Crystal record: SrSnH6 (Fm-3m)

This crystal was built from SrSnF6 (Fm-3m; itself a constructed crystal) by replacing F by H.

HSE06: hybrid DFT (our DFT code), gave the structure
r2SCAN: meta-GGA DFT (our DFT code), relaxed for itself
SevenNet-0: machine-learned potential, relaxed for itself
GLLB-SC: DFT with a model potential (GPAW), at the HSE06 geometry

Computing times, on virtual CPUs of a shared AMD EPYC server
Method | k-points | One run
HSE06 (our DFT code) | 5×5×5 | 24 s on 2 CPUs
r2SCAN (our DFT code) | 5×5×5 | 14 s on 1 CPU
GLLB-SC (GPAW) | 5×5×5 | not given
MN15-L (VASP) | 5×5×5 | not given
DD-RSH-CAM (VASP) | 3×3×3 | not given
SevenNet-0 | n/a | under 1 s on 1 CPU
One run is the wall time to compute the 8-atom cell from scratch, at fixed geometry with those k-points, plus any analysis of its bands, orbitals and charges, which differs between methods. One run of DD-RSH-CAM (VASP) leaves out the run for its permittivity.

A machine-learned potential finds that this structure, once disturbed, distorts and gains at least 46 meV per atom.

The crystal is cubic, Fm-3m (No. 225), with a = 8.435 Å. Its sites are H 24e (0, 0, 0.281); Sr 4a (0, 0, 0); Sn 4b (0, 0, 1/2). Sr has 6 H at 2.37 Å; Sn has 6 H at 1.84 Å.

Property | Method and value
Band gap (eV) | HSE06 gives 2.60, r2SCAN gives 2.04, GLLB-SC gives 4.20
Formation energy (eV/atom) | HSE06 gives 0.066, r2SCAN gives 0.048, SevenNet-0 gives −0.021
Volume per atom (Å³) | HSE06 gives 18.76, r2SCAN gives 18.76, SevenNet-0 gives 18.11
Bulk modulus (GPa) | SevenNet-0 gives 23
Harmonic-mean electron mass (m_e) | r2SCAN gives 0.362
Harmonic-mean hole mass (m_e) | r2SCAN gives 0.97
Shear modulus (GPa) | SevenNet-0 gives 12
Highest TO phonon at Γ (cm⁻¹) | HSE06 gives 1841, r2SCAN gives 1829, SevenNet-0 gives 1623

In HSE06 the gap is indirect. MN15-L in the program VASP disagrees on the harmonic-mean electron mass, giving 0.552 m_e.

At 0 K, HSE06 finds it unstable, with imaginary vibration at the zone centre (down to 137i cm⁻¹). In HSE06 it is unstable against its elements.